Relaxed structures: Im-3m Li(100) on Pm-3m Sc3InN(100)

8 cells of Li(100) on 5 of Sc3InN(100), with [011] along [012]; the film is strained by +1.3% and +1.3% in the plane and −2.0% along its normal. The learned potential PET-MAD placed the film on the substrate, for up to three pairs of terminations. DFT then relaxed up to 6 Å on each side of the interface, with the rest of the substrate held and the rest of the film rigid, and the same atoms of each slab alone.

The interface (In15Li56N15Sc45), relaxed in r2SCAN+rVV10:
131
Lattice="4.453 8.9061 0 -8.9061 4.453 0 0 0 38.4" pbc="T T F"
Sc -2.225 2.226 7.657
In -4.454 4.449 7.743
In -0.001 4.449 7.743
Sc -6.678 6.679 7.657
Sc -2.225 6.679 7.657
Sc 2.228 6.679 7.657
In -4.454 8.902 7.743
In -0.001 8.902 7.743
In 4.452 8.902 7.743
Sc -2.225 11.132 7.657
N -2.227 2.222 9.838
Sc 0.002 2.224 9.823
Sc -6.677 4.449 9.825
Sc -2.224 4.449 9.825
N -6.68 6.675 9.838
Sc -4.451 6.677 9.823
N -2.227 6.675 9.838
Sc 0.002 6.677 9.823
N 2.226 6.675 9.838
Sc -6.677 8.902 9.825
Sc -2.224 8.902 9.825
Sc 2.229 8.902 9.825
Sc -4.451 11.13 9.823
N -2.227 11.128 9.838
Sc 0.002 11.13 9.823
Sc -2.224 2.228 12.049
Sc -6.677 6.681 12.049
Sc -2.224 6.681 12.049
Sc 2.229 6.681 12.049
Sc -2.224 11.134 12.049
In -4.453 4.45 12.086
In 0 4.45 12.086
In -4.453 8.903 12.086
In 0 8.903 12.086
In -4.453 13.356 12.086
Sc -4.453 2.227 14.27
N -2.227 2.227 14.27
Sc 0 2.227 14.27
Sc -6.679 4.453 14.27
Sc -2.227 4.453 14.27
Sc 2.227 4.453 14.27
N -6.68 6.679 14.27
Sc -4.453 6.679 14.27
N -2.226 6.679 14.27
Sc 0 6.679 14.27
N 2.226 6.679 14.27
Sc -2.226 8.906 14.27
Sc 2.226 8.906 14.27
Sc -4.453 11.133 14.27
N -2.227 11.133 14.27
In -0.001 0.003 16.503
Sc -2.229 2.233 16.483
In -4.453 4.454 16.506
In -0.002 4.455 16.507
Sc -6.674 6.678 16.482
Sc -2.231 6.666 16.488
Sc 2.232 6.678 16.481
In -4.451 8.905 16.5
In -0.002 8.9 16.5
Sc -2.233 11.14 16.477
N -2.232 2.217 18.681
Sc -0.008 2.24 18.713
Sc -6.684 4.46 18.739
N -6.688 6.679 18.675
N -2.228 6.675 18.692
Sc -0.002 6.667 18.737
N 2.24 6.681 18.664
Sc -6.643 8.904 18.729
Sc -2.249 8.902 18.701
Sc 2.225 8.904 18.729
N -2.227 11.14 18.66
Sc 0 11.123 18.716
Sc -2.242 4.447 18.785
Sc -4.454 6.662 18.759
Sc -4.444 11.154 18.758
Li -2.25 2.136 20.748
Li -6.747 6.714 20.725
Li 2.251 6.692 20.673
Li -2.145 11.117 20.674
Li -2.222 6.698 20.805
Li 0.141 4.45 21.044
Li -4.384 8.881 21.044
Li -0.161 8.89 20.992
Li -4.543 4.38 21.109
Li 0.011 0.193 21.331
Li -1.988 4.269 22.532
Li -4.771 6.641 22.614
Li 1.811 8.543 22.597
Li -3.963 11.037 22.635
Li 2.305 4.999 22.775
Li -0.181 11.16 22.925
Li -1.997 8.85 23.215
Li 0.858 2.647 23.579
Li -6.701 4.318 23.648
Li -0.178 6.417 23.666
Li -2.048 1.869 24.065
Li -3.507 5.16 24.457
Li 3.246 7.385 24.478
Li -4.585 8.575 24.486
Li -0.115 0.721 25.821
Li -4.568 2.947 25.821
Li -1.228 4.06 25.821
Li 2.112 5.174 25.821
Li -5.681 6.287 25.821
Li -2.341 7.4 25.821
Li 0.998 8.513 25.821
Li -3.455 10.74 25.821
Li -2.343 1.837 27.474
Li 0.997 2.95 27.474
Li -6.796 4.064 27.474
Li -3.456 5.177 27.474
Li -0.117 6.29 27.474
Li 3.223 7.403 27.474
Li -4.57 8.517 27.474
Li -1.23 9.63 27.474
Li -0.117 0.731 29.104
Li -4.57 2.957 29.104
Li -1.23 4.07 29.104
Li 2.11 5.184 29.104
Li -5.683 6.297 29.104
Li -2.343 7.41 29.104
Li 0.997 8.523 29.104
Li -3.456 10.75 29.104
Li -2.346 1.846 30.914
Li 0.994 2.959 30.914
Li -6.799 4.072 30.914
Li -3.459 5.186 30.914
Li -0.119 6.299 30.914
Li 3.22 7.412 30.914
Li -4.572 8.525 30.914
Li -1.233 9.639 30.914

The strained slab of Im-3m Li(100) alone (Li56), relaxed in r2SCAN+rVV10:
56
Lattice="4.453 8.9061 0 -8.9061 4.453 0 0 0 24" pbc="T T F"
Li -2.351 1.816 6.905
Li 0.988 2.929 6.905
Li -6.804 4.043 6.905
Li -3.465 5.156 6.905
Li -0.125 6.269 6.905
Li 3.215 7.383 6.905
Li -4.578 8.496 6.905
Li -1.238 9.609 6.905
Li -0.122 0.701 8.715
Li -4.575 2.927 8.715
Li -1.236 4.04 8.715
Li 2.104 5.154 8.715
Li -5.689 6.267 8.715
Li -2.349 7.38 8.715
Li 0.991 8.493 8.715
Li -3.462 10.72 8.715
Li -2.348 1.808 10.347
Li 0.992 2.921 10.347
Li -6.801 4.035 10.347
Li -3.461 5.148 10.347
Li -0.121 6.261 10.347
Li 3.218 7.374 10.347
Li -4.574 8.488 10.347
Li -1.235 9.601 10.347
Li -0.12 0.691 12.002
Li -4.574 2.918 12.002
Li -1.234 4.031 12.002
Li 2.106 5.144 12.002
Li -5.687 6.258 12.002
Li -2.347 7.371 12.002
Li 0.993 8.484 12.002
Li -3.46 10.711 12.002
Li -2.349 1.808 13.654
Li 0.991 2.921 13.654
Li -6.802 4.035 13.654
Li -3.462 5.148 13.654
Li -0.122 6.261 13.654
Li 3.218 7.374 13.654
Li -4.575 8.488 13.654
Li -1.235 9.601 13.654
Li -0.122 0.702 15.285
Li -4.575 2.928 15.285
Li -1.235 4.041 15.285
Li 2.105 5.154 15.285
Li -5.688 6.268 15.285
Li -2.348 7.381 15.285
Li 0.991 8.494 15.285
Li -3.462 10.721 15.285
Li -2.351 1.817 17.095
Li 0.988 2.93 17.095
Li -6.804 4.043 17.095
Li -3.465 5.156 17.095
Li -0.125 6.27 17.095
Li 3.215 7.383 17.095
Li -4.578 8.496 17.095
Li -1.238 9.61 17.095

The interface (In15Li56N15Sc45), relaxed in r2SCAN+rVV10:
131
Lattice="4.453 8.9061 0 -8.9061 4.453 0 0 0 38.4" pbc="T T F"
Sc -0.001 2.221 7.685
Sc -6.679 4.449 7.685
Sc -2.226 4.449 7.685
Sc -4.454 6.674 7.685
Sc -0.001 6.674 7.685
Sc -6.679 8.902 7.685
Sc -2.226 8.902 7.685
Sc 2.227 8.902 7.685
Sc -4.454 11.127 7.685
Sc -0.001 11.127 7.685
N -2.227 2.219 7.792
N -6.68 6.672 7.792
N -2.227 6.672 7.792
N 2.226 6.672 7.792
N -2.227 11.125 7.792
In -4.451 4.45 9.949
In 0.002 4.45 9.949
In -4.451 8.903 9.949
In 0.002 8.903 9.949
In -4.451 13.356 9.949
Sc -2.224 2.228 9.975
Sc -6.677 6.681 9.975
Sc -2.224 6.681 9.975
Sc 2.229 6.681 9.975
Sc -2.224 11.134 9.975
Sc -4.453 2.227 12.196
N -2.227 2.227 12.196
Sc 0 2.227 12.196
Sc -6.679 4.453 12.196
Sc -2.227 4.453 12.196
Sc 2.227 4.453 12.196
N -6.68 6.679 12.196
Sc -4.453 6.679 12.196
N -2.226 6.679 12.196
Sc 0 6.679 12.196
N 2.226 6.679 12.196
Sc -2.226 8.906 12.196
Sc 2.226 8.906 12.196
Sc -4.453 11.133 12.196
N -2.227 11.133 12.196
Sc -2.22 2.236 14.418
In -0.005 4.449 14.414
In -8.9 4.457 14.414
In -4.451 4.454 14.412
Sc -6.685 6.674 14.416
Sc -2.227 6.671 14.416
Sc 2.227 6.678 14.409
In -4.455 8.91 14.405
In 0.001 8.904 14.402
Sc -2.226 11.14 14.414
N -2.225 2.227 16.646
Sc 2.213 4.456 16.623
N -6.68 6.677 16.634
Sc -4.449 6.686 16.611
Sc -0.01 6.669 16.631
N 2.227 6.682 16.618
Sc -2.227 8.907 16.608
Sc 2.236 8.906 16.609
Sc -4.445 11.149 16.644
N -2.22 11.132 16.65
Sc 0.006 11.127 16.61
Sc -0.004 2.223 16.671
Sc -6.666 4.446 16.659
Sc -2.233 4.458 16.677
N -2.232 6.683 16.655
Sc -2.304 2.174 18.823
In -0.01 4.469 18.828
Sc -6.613 6.666 18.787
Sc 2.219 6.706 18.775
In -4.486 8.937 18.753
In 0.042 8.874 18.76
Sc -2.165 11.054 18.829
In -0.002 0.028 18.879
In -4.438 4.444 18.85
Sc -2.275 6.778 18.853
Li -0.014 2.368 20.702
Li -6.704 8.815 20.715
Li -4.504 11.295 20.722
Li -6.648 4.392 20.76
Li -2.151 4.509 20.848
Li 0.087 6.549 20.867
Li 1.98 8.862 21.244
Li -1.107 9.176 21.19
Li -4.585 6.134 21.328
Li -3.842 8.719 21.357
Li -4.296 2.836 21.476
Li -8.665 4.881 22.364
Li -0.131 4.316 22.782
Li 2.763 5.909 22.763
Li -1.981 7.12 22.808
Li -2.723 10.987 22.797
Li -6.685 7.169 23.321
Li -1.967 2.037 23.575
Li -5.995 4.313 23.935
Li -3.037 5.022 23.907
Li 0.591 6.891 23.992
Li -0.432 9.812 24.017
Li -3.985 8.701 24.177
Li -5.023 12.159 24.355
Li -3.897 3.174 25.752
Li -0.557 4.287 25.752
Li -8.35 5.4 25.752
Li -5.01 6.514 25.752
Li -1.67 7.627 25.752
Li 1.67 8.74 25.752
Li -6.123 9.854 25.752
Li -2.783 10.967 25.752
Li -1.672 2.064 27.404
Li -6.125 4.291 27.404
Li -2.785 5.404 27.404
Li 0.555 6.517 27.404
Li -7.238 7.63 27.404
Li -3.898 8.744 27.404
Li -0.558 9.857 27.404
Li -5.011 12.083 27.404
Li -3.898 3.184 29.035
Li -0.558 4.297 29.035
Li -8.351 5.411 29.035
Li -5.011 6.524 29.035
Li -1.672 7.637 29.035
Li 1.668 8.75 29.035
Li -6.125 9.864 29.035
Li -2.785 10.977 29.035
Li -1.674 2.073 30.846
Li -6.128 4.299 30.846
Li -2.788 5.412 30.846
Li 0.552 6.526 30.846
Li -7.241 7.639 30.846
Li -3.901 8.752 30.846
Li -0.561 9.866 30.846
Li -5.014 12.092 30.846
